Relaxed structures: Re(0001) on TiO2(001) (anatase structure)

The metal film is strained to fit the substrate, and the learned potential PET-MAD placed it. DFT then relaxed the substrate's upper half and the film's two nearest planes, with the rest of the film rigid.

The interface (48 O, 52 Re and 24 Ti atoms), relaxed in r2SCAN+rVV10:
124
Lattice="-7.5513 0 0 -3.7757 -11.327 0 0 0 27.8492" pbc="T T F"
O -7.551 -9.641 5.5
O -3.775 -9.641 5.5
O -7.551 -5.865 5.5
O -3.775 -5.865 5.5
O -7.551 -2.09 5.5
O -3.775 -2.09 5.5
Ti -7.551 -11.29 6.056
Ti -3.775 -11.29 6.056
Ti -7.551 -7.514 6.056
Ti -3.775 -7.514 6.056
Ti -7.551 -3.739 6.056
Ti -3.775 -3.739 6.056
O -9.439 -7.745 6.418
O -5.663 -7.745 6.418
O -5.663 -3.97 6.418
O -1.887 -3.97 6.418
O -5.663 -0.194 6.418
O -1.887 -0.194 6.418
O -7.551 -11.235 7.98
O -3.775 -11.235 7.98
O -7.551 -7.46 7.98
O -3.775 -7.46 7.98
O -7.551 -3.684 7.98
O -3.775 -3.684 7.98
Ti -9.438 -7.584 8.373
Ti -5.662 -7.584 8.373
Ti -5.662 -3.809 8.373
Ti -1.887 -3.809 8.373
Ti -5.662 -0.033 8.373
Ti -1.887 -0.033 8.373
O -9.439 -9.439 8.784
O -5.663 -9.439 8.784
O -5.663 -5.663 8.784
O -1.888 -5.663 8.784
O -5.663 -1.888 8.784
O -1.888 -1.888 8.784
O -9.38 -7.567 10.342
O -5.597 -3.786 10.348
O -5.716 -7.553 10.374
O -1.935 -3.775 10.396
O -5.696 -0.009 10.361
O -1.841 -0.017 10.373
Ti -5.648 -1.894 10.678
Ti -9.45 -9.429 10.771
Ti -5.643 -9.442 10.783
Ti -5.661 -5.671 10.752
Ti -1.906 -5.684 10.76
Ti -1.903 -1.886 10.818
O -7.544 -9.448 11.219
O -3.771 -9.352 11.184
O -3.782 -5.742 11.159
O -7.558 -5.6 11.177
O -7.437 -1.996 11.27
O -3.854 -1.855 11.279
O -9.435 -9.542 12.737
O -9.457 -6.046 12.699
O -5.656 -5.581 12.734
O -1.881 -1.784 12.694
O -5.659 -9.534 12.757
Ti -7.558 -5.683 13.123
Ti -3.778 -9.713 13.22
Ti -7.556 -9.419 13.195
Ti -3.762 -5.758 13.157
Ti -7.547 -2.035 13.249
Ti -3.687 -2.151 13.287
O -5.602 -2.041 13.339
O -3.429 -3.945 13.484
O -7.561 -0.147 13.536
O -7.873 -3.907 13.673
O -7.474 -7.577 13.774
O -4.234 -7.483 14.132
O -7.37 -11.064 14.256
Re -6.17 -7.265 15.437
Re -5.565 -2.092 15.519
Re -3.245 -3.873 15.601
Re -8.97 -10.774 15.72
Re -6.255 -9.917 15.718
Re -3.777 -9.008 15.736
Re -8.617 -8.158 15.688
Re -8.173 -3.02 15.7
Re -2.902 -1.24 15.688
Re -0.217 -0.326 15.66
Re -3.479 -6.456 15.817
Re -8.495 -5.553 15.827
Re -5.85 -4.687 15.813
Re -7.107 -8.501 17.736
Re -3.982 -2.406 17.711
Re -7.431 -11.116 17.818
Re -4.765 -10.291 17.832
Re -9.731 -9.398 17.833
Re -6.869 -5.923 17.837
Re -1.69 -4.136 17.838
Re -6.604 -3.258 17.816
Re -1.345 -1.541 17.811
Re -6.268 -0.697 17.764
Re -4.56 -7.643 17.889
Re -9.478 -6.807 17.863
Re -4.268 -5.013 17.853
Re -8.98 -10.776 20.076
Re -6.366 -9.904 20.076
Re -3.752 -9.033 20.076
Re -8.69 -8.162 20.076
Re -6.076 -7.29 20.076
Re -3.462 -6.419 20.076
Re -8.399 -5.548 20.076
Re -5.785 -4.676 20.076
Re -3.171 -3.805 20.076
Re -8.109 -2.934 20.076
Re -5.495 -2.063 20.076
Re -2.881 -1.191 20.076
Re -0.267 -0.32 20.076
Re -7.334 -11.066 22.301
Re -4.72 -10.195 22.301
Re -9.658 -9.323 22.301
Re -7.044 -8.452 22.301
Re -4.43 -7.581 22.301
Re -9.367 -6.709 22.301
Re -6.753 -5.838 22.301
Re -4.139 -4.967 22.301
Re -1.525 -4.096 22.301
Re -6.463 -3.224 22.301
Re -3.849 -2.353 22.301
Re -1.235 -1.482 22.301
Re -6.172 -0.61 22.301

The substrate's slab alone (48 O and 24 Ti atoms), relaxed in r2SCAN+rVV10:
72
Lattice="-7.5513 0 0 -3.7757 -11.327 0 0 0 27.8492" pbc="T T F"
O -7.551 -9.641 5.5
O -3.775 -9.641 5.5
O -7.551 -5.865 5.5
O -3.775 -5.865 5.5
O -7.551 -2.09 5.5
O -3.775 -2.09 5.5
Ti -7.551 -11.29 6.056
Ti -3.775 -11.29 6.056
Ti -7.551 -7.514 6.056
Ti -3.775 -7.514 6.056
Ti -7.551 -3.739 6.056
Ti -3.775 -3.739 6.056
O -9.439 -7.745 6.419
O -5.663 -7.745 6.419
O -5.663 -3.97 6.419
O -1.887 -3.97 6.419
O -5.663 -0.194 6.419
O -1.887 -0.194 6.419
O -7.551 -11.235 7.98
O -3.775 -11.235 7.98
O -7.551 -7.46 7.98
O -3.775 -7.46 7.98
O -7.551 -3.684 7.98
O -3.775 -3.684 7.98
Ti -9.438 -7.584 8.373
Ti -5.662 -7.584 8.373
Ti -5.662 -3.809 8.373
Ti -1.887 -3.809 8.373
Ti -5.662 -0.033 8.373
Ti -1.887 -0.033 8.373
O -9.439 -9.439 8.784
O -5.663 -9.439 8.784
O -5.663 -5.663 8.784
O -1.888 -5.663 8.784
O -5.663 -1.888 8.784
O -1.888 -1.888 8.784
O -9.437 -7.567 10.358
O -5.663 -7.567 10.358
O -5.663 -3.791 10.358
O -1.885 -3.791 10.359
O -5.662 -0.015 10.358
O -1.888 -0.015 10.358
Ti -9.436 -9.421 10.773
Ti -5.662 -9.421 10.772
Ti -5.664 -5.645 10.772
Ti -1.886 -5.645 10.773
Ti -5.664 -1.869 10.772
Ti -1.89 -1.869 10.773
O -7.551 -9.546 11.165
O -3.775 -9.545 11.167
O -7.55 -5.768 11.165
O -3.774 -5.771 11.163
O -7.549 -1.991 11.167
O -3.775 -1.997 11.165
O -9.437 -9.276 12.729
O -5.665 -9.276 12.728
O -5.661 -5.498 12.728
O -1.887 -5.497 12.728
O -5.661 -1.722 12.728
O -1.888 -1.723 12.728
Ti -7.551 -9.505 13.09
Ti -3.776 -9.503 13.087
Ti -7.55 -5.721 13.092
Ti -3.774 -5.732 13.087
Ti -3.775 -1.957 13.087
Ti -7.55 -1.944 13.091
O -7.551 -11.156 13.641
O -3.775 -11.158 13.642
O -7.551 -7.372 13.646
O -3.776 -7.387 13.637
O -7.549 -3.599 13.645
O -3.776 -3.612 13.639

The substrate's slab alone (48 O and 24 Ti atoms), relaxed in r2SCAN+rVV10:
72
Lattice="-7.5513 0 0 -3.7757 -11.327 0 0 0 27.8492" pbc="T T F"
O -7.551 -9.641 5.5
O -3.775 -9.641 5.5
O -7.551 -5.865 5.5
O -3.775 -5.865 5.5
O -7.551 -2.09 5.5
O -3.775 -2.09 5.5
Ti -7.551 -11.29 6.056
Ti -3.775 -11.29 6.056
Ti -7.551 -7.514 6.056
Ti -3.775 -7.514 6.056
Ti -7.551 -3.739 6.056
Ti -3.775 -3.739 6.056
O -9.439 -7.745 6.419
O -5.663 -7.745 6.419
O -5.663 -3.97 6.419
O -1.887 -3.97 6.419
O -5.663 -0.194 6.419
O -1.887 -0.194 6.419
O -7.551 -11.235 7.98
O -3.775 -11.235 7.98
O -7.551 -7.46 7.98
O -3.775 -7.46 7.98
O -7.551 -3.684 7.98
O -3.775 -3.684 7.98
Ti -9.438 -7.584 8.373
Ti -5.662 -7.584 8.373
Ti -5.662 -3.809 8.373
Ti -1.887 -3.809 8.373
Ti -5.662 -0.033 8.373
Ti -1.887 -0.033 8.373
O -9.439 -9.439 8.784
O -5.663 -9.439 8.784
O -5.663 -5.663 8.784
O -1.888 -5.663 8.784
O -5.663 -1.888 8.784
O -1.888 -1.888 8.784
O -9.439 -7.551 10.367
O -5.663 -7.551 10.367
O -5.663 -3.776 10.367
O -1.888 -3.776 10.367
O -5.663 0 10.367
O -1.888 0 10.367
Ti -9.439 -9.473 10.777
Ti -5.663 -9.473 10.777
Ti -9.439 -5.697 10.777
Ti -5.663 -5.697 10.777
Ti -5.663 -1.921 10.777
Ti -1.888 -1.921 10.777
O -7.551 -9.348 11.169
O -3.776 -9.348 11.169
O -7.551 -5.572 11.169
O -3.776 -5.572 11.169
O -7.551 -1.796 11.169
O -3.775 -1.796 11.169
O -9.439 -9.634 12.731
O -5.663 -9.634 12.731
O -9.439 -5.859 12.731
O -5.663 -5.859 12.731
O -5.663 -2.083 12.731
O -1.887 -2.083 12.731
Ti -7.551 -9.404 13.093
Ti -3.775 -9.404 13.093
Ti -7.551 -5.628 13.093
Ti -3.775 -5.628 13.093
Ti -7.551 -1.853 13.093
Ti -3.775 -1.853 13.093
O -7.551 -7.755 13.649
O -3.775 -7.755 13.649
O -7.551 -3.979 13.649
O -3.775 -3.979 13.649
O -7.551 -0.203 13.649
O -3.775 -0.203 13.649

The strained film alone (52 Re atoms), relaxed in r2SCAN+rVV10:
52
Lattice="-7.5513 0 0 -3.7757 -11.327 0 0 0 27.8492" pbc="T T F"
Re -8.922 -11.169 15.977
Re -6.308 -10.298 15.977
Re -3.694 -9.427 15.977
Re -8.631 -8.555 15.977
Re -6.017 -7.684 15.977
Re -3.404 -6.813 15.977
Re -8.341 -5.941 15.977
Re -5.727 -5.07 15.977
Re -3.113 -4.199 15.977
Re -8.05 -3.327 15.977
Re -5.437 -2.456 15.977
Re -2.823 -1.585 15.977
Re -7.76 -0.714 15.977
Re -4.73 -10.625 18.073
Re -9.668 -9.754 18.073
Re -7.054 -8.883 18.073
Re -4.44 -8.011 18.073
Re -9.377 -7.14 18.073
Re -6.763 -6.269 18.073
Re -4.15 -5.397 18.073
Re -1.536 -4.526 18.073
Re -6.473 -3.655 18.073
Re -3.859 -2.783 18.073
Re -1.245 -1.912 18.073
Re -6.183 -1.041 18.073
Re -3.569 -0.169 18.073
Re -8.891 -11.143 20.34
Re -6.277 -10.272 20.34
Re -3.663 -9.401 20.34
Re -8.601 -8.53 20.34
Re -5.987 -7.658 20.34
Re -3.373 -6.787 20.34
Re -8.31 -5.916 20.34
Re -5.696 -5.044 20.34
Re -3.083 -4.173 20.34
Re -8.02 -3.302 20.34
Re -5.406 -2.43 20.34
Re -2.792 -1.559 20.34
Re -7.73 -0.688 20.34
Re -4.631 -10.562 22.565
Re -9.569 -9.691 22.565
Re -6.955 -8.82 22.565
Re -4.341 -7.949 22.565
Re -9.278 -7.077 22.565
Re -6.665 -6.206 22.565
Re -4.051 -5.335 22.565
Re -8.988 -4.463 22.565
Re -6.374 -3.592 22.565
Re -3.76 -2.721 22.565
Re -1.146 -1.849 22.565
Re -6.084 -0.978 22.565
Re -3.47 -0.107 22.565
